Relaxed point defects in PdSiSe3 (C2/m)

Each is one defect in a periodic cell, named by the atoms that it adds and removes. Nearby atoms may have rearranged, and its site needn't be the most stable one. Unless it was free, the lattice is the bulk crystal's, which may come from another functional.

One interstitial P atom (PPd10Se30Si10, charge +2, atomic moments summing to 0.7 μB), loosely relaxed in r2SCAN+rVV10:
51
Lattice="-2.8211 0 9.055 7.3011 -8.9466 0.2147 7.3011 8.9466 0.2147" pbc="T T T"
Se 5.323 1.736 0.42
Se 5.251 5.411 0.425
Se 5.188 -5.367 0.497
Se 5.172 -1.757 0.495
Se 12.608 0.049 0.694
Si 5.7 3.585 1.694
Si 5.654 7.199 1.843
Si 5.168 -3.561 1.917
Si 5.522 -7.116 1.955
Si 5.517 -0.007 1.959
Se 7.652 -7.116 2.808
Se 7.276 -3.514 2.816
Se 7.628 -0.012 2.828
Se 7.675 3.579 2.802
Se 7.71 7.175 2.791
Se 3.993 3.38 3.333
Se 3.476 -3.585 3.448
Se 3.747 -0.022 3.428
Se 11.216 -1.703 3.567
Se 11.061 1.781 3.633
P 9.743 -3.913 3.857
Pd 0.287 0.026 4.259
Pd 7.557 -5.319 4.508
Pd 7.448 -1.771 4.54
Pd 7.535 1.791 4.489
Pd 7.559 5.38 4.475
Pd 4.156 -5.354 5.029
Pd 4.15 -1.826 5.044
Pd 4.427 5.351 4.963
Pd 4.266 1.725 5.093
Pd 11.591 0.013 5.262
Se 0.76 -1.773 5.864
Se 0.797 1.807 5.881
Se 8.059 0.019 6.111
Se 8.04 3.586 6.09
Se 7.877 -3.534 6.205
Se 4.184 -7.135 6.699
Se 4.003 -3.595 6.739
Se 4.16 -0.058 6.74
Se 4.203 3.58 6.704
Se 4.193 7.125 6.663
Si 6.303 -7.144 7.542
Si 6.098 -3.577 7.647
Si 6.287 -0.017 7.578
Si 6.312 3.563 7.589
Si 6.311 7.148 7.555
Se -0.817 0.005 8.756
Se 6.466 -5.382 9.025
Se 6.446 -1.782 9.049
Se 6.495 1.776 9.014
Se 6.522 5.372 9.003

One interstitial O atom (OPd10Se30Si10, charge -2), loosely relaxed in r2SCAN+rVV10:
51
Lattice="-2.8211 0 9.055 7.3011 -8.9466 0.2147 7.3011 8.9466 0.2147" pbc="T T T"
Se 5.277 5.37 0.348
Se 5.282 -5.394 0.538
Se 5.278 -1.77 0.536
Se 5.305 1.901 0.633
Se 12.599 -0.115 0.863
Si 5.498 -7.245 1.926
Si 5.506 -3.578 1.936
Si 5.498 0.094 1.918
Si 5.537 3.976 2.191
Si 5.534 6.771 2.196
Se 7.603 -7.132 2.815
Se 7.612 -3.58 2.804
Se 7.602 -0.022 2.811
Se 7.777 3.493 2.761
Se 7.776 7.25 2.769
O 5.658 5.371 3.132
Se 3.729 -3.584 3.38
Se 3.732 -0.03 3.385
Se 3.549 3.476 3.37
Se 10.838 -1.697 3.589
Se 11.029 1.811 3.604
Pd 0.329 0.026 4.269
Pd 7.861 5.37 4.443
Pd 7.566 -5.354 4.497
Pd 7.566 -1.798 4.492
Pd 7.634 1.771 4.478
Pd 4.225 -5.364 4.996
Pd 4.226 -1.803 4.995
Pd 4.164 1.765 4.989
Pd 3.927 5.362 5.005
Pd 11.466 0.017 5.205
Se 0.807 -1.774 5.868
Se 0.769 1.818 5.902
Se 8.053 -3.574 6.124
Se 8.067 -0.022 6.11
Se 8.115 3.568 6.081
Se 4.18 -7.146 6.684
Se 4.161 -3.582 6.691
Se 4.174 -0.017 6.684
Se 4.125 3.563 6.652
Se 4.119 7.164 6.65
Si 6.267 3.572 7.441
Si 6.26 7.151 7.443
Si 6.285 -7.15 7.533
Si 6.283 -0.017 7.528
Si 6.267 -3.587 7.55
Se -0.795 -0.021 8.703
Se 6.502 1.806 8.917
Se 6.491 5.365 8.885
Se 6.499 -5.369 8.99
Se 6.503 -1.793 8.981

One interstitial O atom (OPd10Se30Si10), loosely relaxed in r2SCAN+rVV10:
51
Lattice="-2.8211 0 9.055 7.3011 -8.9466 0.2147 7.3011 8.9466 0.2147" pbc="T T T"
Se 5.286 -5.354 0.532
Se 5.247 -1.808 0.535
Se 5.25 1.82 0.502
Se 5.199 5.455 0.536
Se 12.589 0.064 0.751
Si 5.465 3.648 1.944
Si 5.563 -7.113 1.983
Si 5.414 -3.579 1.992
Si 5.446 -0.005 1.955
Si 5.471 7.23 1.98
Se 7.678 -7.14 2.832
Se 7.575 3.544 2.782
Se 7.59 7.12 2.779
Se 7.492 -3.606 2.929
Se 7.545 -0.05 2.854
Se 3.618 0.096 3.294
Se 3.584 -3.567 3.376
Se 3.668 3.678 3.352
Se 11.003 -1.643 3.656
Se 11.121 1.858 3.683
Pd 0.299 -0.042 4.239
Pd 7.523 1.766 4.483
Pd 7.537 5.328 4.46
Pd 7.492 -5.413 4.581
Pd 7.44 -1.813 4.581
Pd 4.073 -1.696 4.908
Pd 4.154 1.868 4.924
Pd 4.244 -5.263 5.04
Pd 4.161 5.456 4.981
Pd 11.601 0.093 5.299
Se 0.898 1.681 5.841
Se 0.713 -1.845 5.853
Se 8.03 0.012 6.118
Se 8.04 3.55 6.08
Se 7.815 -3.611 6.247
Se 3.907 -3.41 6.619
Se 4.125 0.079 6.594
Se 4.12 3.635 6.617
Se 4.118 7.197 6.7
Se 4.375 -7.028 6.785
Si -0.798 1.601 7.359
Si 6.22 0.068 7.506
Si 6.231 3.563 7.482
Si 6.237 7.059 7.509
Si 5.955 -3.395 7.589
O 5.749 -4.631 8.609
Se -0.788 -0.176 8.765
Se 6.455 5.3 8.942
Se 6.364 -1.638 8.989
Se 6.393 1.827 8.951
Se 7.137 -5.755 9.122

One interstitial O atom (OPd10Se30Si10, charge -1, atomic moments summing to 0.9 μB), loosely relaxed in r2SCAN+rVV10:
51
Lattice="-2.8211 0 9.055 7.3011 -8.9466 0.2147 7.3011 8.9466 0.2147" pbc="T T T"
Se 5.278 -5.392 0.526
Se 5.279 -1.768 0.531
Se 5.276 5.377 0.474
Se 5.29 1.919 0.671
Se 12.586 -0.126 0.897
Si 5.482 -7.225 1.939
Si 5.487 -3.579 1.934
Si 5.485 0.078 1.936
Si 5.529 3.926 2.238
Si 5.526 6.823 2.248
Se 7.764 3.48 2.719
Se 7.767 7.253 2.719
Se 7.596 -7.129 2.812
Se 7.586 -3.582 2.822
Se 7.596 -0.038 2.812
O 5.698 5.371 3.327
Se 3.715 -3.579 3.396
Se 3.711 -0.032 3.387
Se 3.515 3.495 3.357
Se 10.807 -1.701 3.569
Se 11.008 1.826 3.606
Pd 0.315 0.014 4.245
Pd 7.811 5.366 4.355
Pd 7.553 -5.365 4.502
Pd 7.554 -1.802 4.504
Pd 7.618 1.77 4.456
Pd 4.225 -5.359 5.007
Pd 4.228 -1.794 5.004
Pd 4.168 1.779 4.97
Pd 3.946 5.371 4.953
Pd 11.469 0.014 5.187
Se 0.809 -1.795 5.823
Se 0.787 1.795 5.882
Se 8.112 3.577 6.038
Se 8.059 -3.586 6.124
Se 8.083 -0.008 6.094
Se 4.158 3.574 6.63
Se 4.153 7.164 6.631
Se 4.187 -7.161 6.673
Se 4.177 -3.575 6.696
Se 4.184 0.005 6.672
Si 6.292 3.576 7.443
Si 6.291 7.139 7.443
Si 6.301 -7.166 7.517
Si 6.297 -0.006 7.517
Si 6.28 -3.587 7.562
Se -0.76 -0.034 8.689
Se 6.527 1.814 8.91
Se 6.504 5.362 8.891
Se 6.494 -5.39 8.979
Se 6.509 -1.777 8.975
